Relaxed structures: Ti3MoAl2

One point defect at a time was put into Ti3MoAl2: Al vacancy; Mo-on-Al antisite; Ti-on-Mo antisite. The perfect cell has 54 atoms. Its lattice was held, and the atoms relaxed.

Ti3MoAl2 (P-3m1), relaxed in r2SCAN+SOC:
{"group": "P-3m1", "cell": {"a": 4.477, "c": 5.508}, "sites": [["Al", "2d", "1/3", "2/3", 0.806], ["Mo", "1b", 0, 0, 0.5], ["Ti", "1a", 0, 0, 0], ["Ti", "2d", "1/3", "2/3", 0.3238]]}
